Relaxed structures: Pm-3m TbMg(100) on Fm-3m NbN(100)

5 cells of TbMg(100) on 8 of NbN(100), with [02-1] along [001]; the film is strained by +4.0% and +4.0% in the plane and −4.3% along its normal. The learned potential PET-MAD placed the film on the substrate, for up to three pairs of terminations. DFT then relaxed up to 6 Å on each side of the interface, with the rest of the substrate held and the rest of the film rigid, and the same atoms of each slab alone.

The interface (20 Mg, 48 N, 48 Nb and 20 Tb atoms), relaxed in r2SCAN+rVV10:
136
Lattice="6.2286 6.2286 0 -6.2286 6.2286 0 0 0 40.32" pbc="T T F"
N -3.106 3.116 6.956
N 0.008 3.116 6.956
N -6.221 6.23 6.956
N -3.106 6.23 6.956
N 0.008 6.23 6.956
N 3.122 6.23 6.956
N -3.106 9.345 6.956
N 0.008 9.345 6.956
Nb -1.551 1.558 7.231
Nb -4.666 4.672 7.231
Nb -1.551 4.672 7.231
Nb 1.563 4.672 7.231
Nb -4.666 7.786 7.231
Nb -1.551 7.786 7.231
Nb 1.563 7.786 7.231
Nb -1.551 10.9 7.231
Nb 0.001 0.001 9.154
Nb -3.113 3.116 9.154
Nb 0.001 3.116 9.154
Nb 3.115 3.116 9.154
Nb -3.113 6.23 9.154
Nb 0.001 6.23 9.154
Nb 3.115 6.23 9.154
Nb 0.001 9.344 9.154
N -1.556 1.559 9.342
N 1.558 1.559 9.342
N -4.67 4.673 9.342
N -1.556 4.673 9.342
N 1.558 4.673 9.342
N 4.673 4.673 9.342
N -1.556 7.788 9.342
N 1.558 7.788 9.342
N 0 0 11.507
Nb -1.557 1.557 11.507
Nb 1.557 1.557 11.507
N -3.114 3.114 11.507
N 0 3.114 11.507
N 3.114 3.114 11.507
Nb -4.671 4.671 11.507
Nb -1.557 4.671 11.507
Nb 1.557 4.671 11.507
Nb 4.671 4.671 11.507
N -3.114 6.229 11.507
N 0 6.229 11.507
N 3.114 6.229 11.507
Nb -1.557 7.786 11.507
Nb 1.557 7.786 11.507
N 0 9.343 11.507
Nb -2.928 3.08 13.648
Nb -0.215 3.099 13.642
Nb 3.162 3.174 13.645
Nb 3.044 6.11 13.628
Nb -6.02 6.226 13.63
Nb -3.324 6.245 13.628
Nb 0.076 6.212 13.622
Nb -0.125 9.303 13.623
N 4.739 4.747 13.75
N -1.606 4.82 13.717
N 4.671 7.583 13.729
N 1.575 10.728 13.723
N 1.534 1.715 13.821
N 1.464 4.553 13.755
N -1.609 7.699 13.777
N 1.583 7.83 13.75
N 0.022 0.038 15.832
N -0.049 3.095 15.838
N -3.078 3.174 15.841
N 0.064 6.271 15.826
Nb -1.509 4.755 15.95
N -3.154 6.218 15.88
N 3.051 6.193 15.859
Nb 4.66 7.749 15.94
N -0.073 9.325 15.874
N -3.072 9.366 15.915
Nb 1.515 4.634 15.986
Nb 4.69 4.733 16.002
Nb -1.578 7.726 16.037
Nb 1.563 7.804 15.999
Nb 1.489 10.886 15.954
Nb 1.581 1.622 16.071
Nb 2.953 9.219 17.931
Nb 0.04 0.102 17.96
Nb 0.031 3.087 17.98
Nb -3.294 6.244 18.043
Nb -0.044 6.252 17.965
Nb 3.226 6.4 17.979
Nb 0.154 9.226 18.016
N -1.636 4.633 18.089
Nb -3.163 9.286 18.065
N 1.608 4.74 18.189
N -1.499 10.894 18.183
N -1.538 1.671 18.296
N -1.586 7.755 18.31
N 1.5 10.878 18.266
N 1.556 7.658 18.424
N 1.511 1.589 18.506
Tb -1.85 4.162 20.32
Tb 1.64 5.376 20.435
Tb -0.946 10.941 20.441
Tb -1.531 7.535 20.637
Tb 1.057 1.855 20.766
Mg 1.22 8.617 22.112
Mg 4.372 7.293 22.264
Mg -3.943 5.715 22.372
Mg 3.21 3.477 22.61
Mg -0.247 4.6 22.827
Tb -0.352 10.935 24.115
Tb 0.845 2.001 24.227
Tb 2.173 6.051 24.241
Tb -1.536 7.238 24.164
Tb -2.847 3.402 24.296
Mg 3.392 3.433 26.023
Mg -0.345 4.679 26.023
Mg -4.082 5.925 26.023
Mg 4.638 7.171 26.023
Mg 0.901 8.416 26.023
Tb 0.901 2.188 27.835
Tb -2.836 3.434 27.835
Tb 2.146 5.925 27.835
Tb -1.591 7.171 27.835
Tb -0.345 10.908 27.835
Mg 3.393 3.433 29.625
Mg -0.344 4.679 29.625
Mg -4.081 5.925 29.625
Mg 4.639 7.17 29.625
Mg 0.902 8.416 29.625
Tb 0.9 2.186 31.459
Tb -2.837 3.431 31.459
Tb 2.146 5.923 31.459
Tb -1.591 7.168 31.459
Tb -0.346 10.906 31.459
Mg 3.394 3.429 33.288
Mg -0.343 4.674 33.288
Mg -4.08 5.92 33.288
Mg 4.64 7.166 33.288
Mg 0.903 8.411 33.288

The slab of Fm-3m NbN(100) alone (48 N and 48 Nb atoms), relaxed in r2SCAN+rVV10:
96
Lattice="6.2286 6.2286 0 -6.2286 6.2286 0 0 0 25.6" pbc="T T F"
N -3.106 3.116 7.157
N 0.008 3.116 7.157
N -6.221 6.23 7.157
N -3.106 6.23 7.157
N 0.008 6.23 7.157
N 3.122 6.23 7.157
N -3.106 9.345 7.157
N 0.008 9.345 7.157
Nb -1.551 1.558 7.432
Nb -4.666 4.672 7.432
Nb -1.551 4.672 7.432
Nb 1.563 4.672 7.432
Nb -4.666 7.786 7.432
Nb -1.551 7.786 7.432
Nb 1.563 7.786 7.432
Nb -1.551 10.9 7.432
Nb 0.001 0.001 9.354
Nb -3.113 3.116 9.354
Nb 0.001 3.116 9.354
Nb 3.115 3.116 9.354
Nb -3.113 6.23 9.354
Nb 0.001 6.23 9.354
Nb 3.115 6.23 9.354
Nb 0.001 9.344 9.354
N -1.556 1.559 9.542
N 1.558 1.559 9.542
N -4.67 4.673 9.542
N -1.556 4.673 9.542
N 1.558 4.673 9.542
N 4.673 4.673 9.542
N -1.556 7.788 9.542
N 1.558 7.788 9.542
N 0 0 11.708
Nb -1.557 1.557 11.708
Nb 1.557 1.557 11.708
N -3.114 3.114 11.708
N 0 3.114 11.708
N 3.114 3.114 11.708
Nb -4.671 4.671 11.708
Nb -1.557 4.671 11.708
Nb 1.557 4.671 11.708
Nb 4.671 4.671 11.708
N -3.114 6.229 11.708
N 0 6.229 11.708
N 3.114 6.229 11.708
Nb -1.557 7.786 11.708
Nb 1.557 7.786 11.708
N 0 9.343 11.708
Nb -2.917 3.132 13.83
Nb -0.163 3.136 13.841
Nb -6.032 6.247 13.83
Nb 2.98 6.239 13.839
Nb -3.276 6.25 13.841
Nb 0.17 6.261 13.829
Nb -2.945 9.375 13.829
Nb -0.134 9.354 13.839
N 1.568 1.734 13.934
N 1.56 4.55 13.939
N -1.546 4.849 13.934
N 4.702 4.832 13.938
N 4.694 7.647 13.937
N -1.554 7.664 13.939
N 1.588 7.947 13.939
N 1.581 10.761 13.937
N -0.067 3.054 16.052
N -3.024 3.151 16.055
N -3.181 6.168 16.052
N 3.035 6.179 16.053
N -6.138 6.266 16.055
N 0.097 6.261 16.054
N -0.079 9.293 16.053
N -3.017 9.376 16.054
Nb 1.613 1.628 16.16
Nb 1.53 4.574 16.176
Nb -1.501 4.742 16.16
Nb 4.718 4.751 16.168
Nb -1.585 7.688 16.176
Nb 4.639 7.691 16.172
Nb 1.603 7.865 16.168
Nb 1.524 10.805 16.172
Nb -3.111 3.115 18.137
Nb 0.043 3.15 18.13
Nb 3.116 3.123 18.135
Nb -6.226 6.229 18.137
Nb 0.002 6.237 18.135
Nb -3.071 6.264 18.13
Nb 3.159 6.256 18.131
Nb 0.045 9.371 18.131
N -1.53 1.575 18.486
N -4.644 4.69 18.485
N -1.546 4.677 18.477
N 1.581 4.694 18.492
N -4.66 7.792 18.477
N -1.533 7.808 18.492
N 1.572 7.788 18.486
N -1.542 10.903 18.486

The strained slab of Pm-3m TbMg(100) alone (20 Mg and 20 Tb atoms), relaxed in r2SCAN+rVV10:
40
Lattice="6.2286 6.2286 0 -6.2286 6.2286 0 0 0 25.92" pbc="T T F"
Tb 1.015 2.027 6.704
Tb -2.722 3.274 6.705
Tb 2.263 5.763 6.705
Tb -1.476 7.01 6.704
Tb -0.231 10.748 6.706
Mg -0.23 4.518 8.418
Mg -3.968 5.765 8.419
Mg 4.753 7.011 8.419
Mg 1.016 8.255 8.419
Mg -2.722 9.499 8.419
Tb 1.015 2.027 10.201
Tb -2.721 3.274 10.2
Tb 2.261 5.763 10.2
Tb -1.476 7.008 10.201
Tb -0.231 10.747 10.2
Mg -0.23 4.518 12.015
Mg -3.967 5.763 12.015
Mg 4.752 7.009 12.015
Mg 1.015 8.255 12.015
Mg -2.722 9.501 12.015
Tb 1.015 2.026 13.827
Tb -2.722 3.272 13.827
Tb 2.261 5.763 13.827
Tb -1.476 7.009 13.827
Tb -0.23 10.746 13.827
Mg -0.229 4.517 15.617
Mg -3.966 5.763 15.617
Mg 4.754 7.009 15.617
Mg 1.017 8.255 15.617
Mg -2.72 9.5 15.617
Tb 1.015 2.024 17.451
Tb -2.723 3.27 17.451
Tb 2.26 5.761 17.451
Tb -1.477 7.007 17.451
Tb -0.231 10.744 17.451
Mg -0.228 4.513 19.28
Mg -3.965 5.758 19.28
Mg 4.755 7.004 19.28
Mg 1.018 8.25 19.28
Mg -2.72 9.496 19.28

The interface (20 Mg, 48 N, 48 Nb and 20 Tb atoms), relaxed in r2SCAN+rVV10:
136
Lattice="6.2286 6.2286 0 -6.2286 6.2286 0 0 0 40.32" pbc="T T F"
N -3.106 3.116 7.354
N 0.008 3.116 7.354
N -6.221 6.23 7.354
N -3.106 6.23 7.354
N 0.008 6.23 7.354
N 3.122 6.23 7.354
N -3.106 9.345 7.354
N 0.008 9.345 7.354
Nb -1.551 1.558 7.63
Nb -4.666 4.672 7.63
Nb -1.551 4.672 7.63
Nb 1.563 4.672 7.63
Nb -4.666 7.786 7.63
Nb -1.551 7.786 7.63
Nb 1.563 7.786 7.63
Nb -1.551 10.9 7.63
Nb 0.001 0.001 9.552
Nb -3.113 3.116 9.552
Nb 0.001 3.116 9.552
Nb 3.115 3.116 9.552
Nb -3.113 6.23 9.552
Nb 0.001 6.23 9.552
Nb 3.115 6.23 9.552
Nb 0.001 9.344 9.552
N -1.556 1.559 9.74
N 1.558 1.559 9.74
N -4.67 4.673 9.74
N -1.556 4.673 9.74
N 1.558 4.673 9.74
N 4.673 4.673 9.74
N -1.556 7.788 9.74
N 1.558 7.788 9.74
N 0 0 11.906
Nb -1.557 1.557 11.906
Nb 1.557 1.557 11.906
N -3.114 3.114 11.906
N 0 3.114 11.906
N 3.114 3.114 11.906
Nb -4.671 4.671 11.906
Nb -1.557 4.671 11.906
Nb 1.557 4.671 11.906
Nb 4.671 4.671 11.906
N -3.114 6.229 11.906
N 0 6.229 11.906
N 3.114 6.229 11.906
Nb -1.557 7.786 11.906
Nb 1.557 7.786 11.906
N 0 9.343 11.906
Nb -3.1 6.45 14.042
Nb -3.131 9.111 14.048
Nb -2.984 3.124 14.069
Nb -0.138 3.109 14.066
N 1.562 4.496 14.072
N 4.479 4.639 14.067
N -1.568 4.826 14.069
Nb 0.142 6.206 14.065
Nb 2.955 6.205 14.069
N 4.655 7.638 14.081
N -1.366 7.809 14.148
N 1.556 7.914 14.116
Nb 0.011 9.547 14.051
Nb -0.023 12.257 14.051
N 1.383 1.527 14.188
N -4.502 4.706 14.153
N -0.048 0.088 16.23
N 0.136 3.157 16.226
N 3.095 3.172 16.239
Nb -1.569 4.507 16.249
Nb 1.58 4.827 16.245
N -0.137 6.192 16.233
N 3.272 6.237 16.214
Nb -1.552 1.714 16.282
N -3.1 6.18 16.276
Nb 1.56 7.667 16.338
N 0.061 9.263 16.255
N 2.966 9.344 16.25
Nb -1.439 10.858 16.252
Nb -4.661 7.763 16.428
Nb -1.572 7.823 16.388
Nb 1.477 10.937 16.404
Nb 3.021 6.277 18.343
Nb 0.002 3.057 18.354
N -1.563 4.672 18.36
N 1.534 4.672 18.439
N 4.638 4.672 18.399
Nb -6.115 6.244 18.398
Nb 0.068 6.349 18.364
Nb -3.192 6.374 18.447
Nb -3.165 9.203 18.398
Nb 0.015 9.327 18.424
Nb 3.076 9.313 18.388
N 4.672 7.743 18.466
N 1.565 7.835 18.584
N -4.64 4.685 18.691
N -1.532 7.789 18.702
N 1.495 1.594 18.861
Mg -1.537 4.629 20.438
Mg 4.459 4.5 20.549
Mg 1.334 4.899 20.6
Mg 4.802 7.509 20.563
Mg 1.709 7.883 20.702
Tb 1.39 10.981 21.118
Tb -1.374 7.623 21.153
Tb 1.545 1.918 21.333
Tb -2.399 3.07 22.772
Tb 3.074 6.159 22.783
Mg 0.346 4.694 23.691
Mg 0.997 8.445 23.653
Mg -0.376 0.783 23.789
Mg -3.251 6.09 23.784
Mg -2.024 9.564 23.817
Tb 1.694 2.171 25.794
Tb -2.043 3.417 25.794
Tb 2.94 5.908 25.794
Tb -0.797 7.154 25.794
Tb 0.449 10.891 25.794
Mg -0.797 0.925 27.606
Mg 0.449 4.662 27.606
Mg -3.288 5.908 27.606
Mg 1.694 8.399 27.606
Mg -2.043 9.645 27.606
Tb 1.692 2.173 29.428
Tb -2.045 3.418 29.428
Tb 2.938 5.91 29.428
Tb -0.799 7.156 29.428
Tb 0.447 10.893 29.428
Mg -0.795 0.928 31.245
Mg 0.45 4.665 31.245
Mg -3.287 5.911 31.245
Mg 1.696 8.402 31.245
Mg -2.041 9.648 31.245
Tb 1.694 2.17 32.976
Tb -2.043 3.416 32.976
Tb 2.94 5.907 32.976
Tb -0.797 7.153 32.976
Tb 0.449 10.89 32.976

The strained slab of Pm-3m TbMg(100) alone (20 Mg and 20 Tb atoms), relaxed in r2SCAN+rVV10:
40
Lattice="6.2286 6.2286 0 -6.2286 6.2286 0 0 0 25.92" pbc="T T F"
Mg -0.795 0.903 6.614
Mg 0.45 4.64 6.614
Mg -3.287 5.886 6.614
Mg 1.696 8.377 6.614
Mg -2.041 9.623 6.614
Tb 1.696 2.149 8.503
Tb -2.041 3.395 8.503
Tb 2.942 5.886 8.503
Tb -0.796 7.132 8.503
Tb 0.45 10.869 8.503
Mg -0.796 0.904 10.316
Mg 0.45 4.641 10.316
Mg -3.287 5.887 10.316
Mg 1.696 8.378 10.316
Mg -2.041 9.624 10.316
Tb 1.695 2.15 12.096
Tb -2.042 3.396 12.096
Tb 2.941 5.887 12.096
Tb -0.796 7.133 12.096
Tb 0.45 10.87 12.096
Mg -0.796 0.904 13.908
Mg 0.45 4.641 13.908
Mg -3.288 5.887 13.908
Mg 1.695 8.378 13.908
Mg -2.042 9.624 13.908
Tb 1.693 2.152 15.73
Tb -2.044 3.397 15.73
Tb 2.939 5.889 15.73
Tb -0.798 7.135 15.73
Tb 0.448 10.872 15.73
Mg -0.794 0.907 17.547
Mg 0.451 4.644 17.547
Mg -3.286 5.89 17.547
Mg 1.697 8.381 17.547
Mg -2.04 9.627 17.547
Tb 1.695 2.149 19.278
Tb -2.042 3.395 19.278
Tb 2.941 5.886 19.278
Tb -0.796 7.132 19.278
Tb 0.45 10.869 19.278
